Relaxed crystal structures

Y4Bi3Sb (Pm-3m), relaxed in r2SCAN+rVV10:
{"group": "Pm-3m", "cell": {"a": 6.266}, "sites": [["Sb", "1a", 0, 0, 0], ["Bi", "3c", 0, 0.5, 0.5], ["Y", "1b", 0.5, 0.5, 0.5], ["Y", "3d", 0.5, 0, 0]]}

Sc4Bi3Sb (Pm-3m), relaxed in r2SCAN+rVV10:
{"group": "Pm-3m", "cell": {"a": 5.953}, "sites": [["Sb", "1a", 0, 0, 0], ["Bi", "3c", 0, 0.5, 0.5], ["Sc", "1b", 0.5, 0.5, 0.5], ["Sc", "3d", 0.5, 0, 0]]}

ErSb (Fm-3m), relaxed in r2SCAN+rVV10:
{"group": "Fm-3m", "cell": {"a": 6.107}, "sites": [["Er", "4a", 0, 0, 0], ["Sb", "4b", 0.5, 0.5, 0.5]]}

ErSb (Fm-3m), relaxed in r2SCAN:
{"group": "Fm-3m", "cell": {"a": 6.136}, "sites": [["Er", "4a", 0, 0, 0], ["Sb", "4b", 0.5, 0.5, 0.5]]}

Hf8Ge8Sb8H (Pmm2), no spin, relaxed in r2SCAN+rVV10:
{"group": "Pmm2", "cell": {"a": 7.589, "b": 7.596, "c": 8.579}, "sites": [["H", "1a", 0, 0, 0.1763], ["Ge", "1a", 0, 0, 0.9774], ["Ge", "1b", 0, 0.5, 0], ["Ge", "1c", 0.5, 0, -0.0001], ["Ge", "1d", 0.5, 0.5, 0.0006], ["Ge", "4i", 0.2512, 0.2507, -0.0002], ["Hf", "2e", 0.2525, 0, 0.2497], ["Hf", "2f", 0.2493, 0.5, 0.2483], ["Hf", "2g", 0, 0.2554, 0.7501], ["Hf", "2h", 0.5, 0.2495, 0.7521], ["Sb", "2e", 0.2495, 0, 0.6124], ["Sb", "2f", 0.2523, 0.5, 0.6132], ["Sb", "2g", 0, 0.2528, 0.3922], ["Sb", "2h", 0.5, 0.2506, 0.3867]]}

CaYSbTe (P4/mmm), relaxed in r2SCAN+rVV10:
{"group": "P4/mmm", "cell": {"a": 4.407, "c": 6.293}, "sites": [["Y", "1a", 0, 0, 0], ["Sb", "1c", 0.5, 0.5, 0], ["Te", "1b", 0, 0, 0.5], ["Ca", "1d", 0.5, 0.5, 0.5]]}
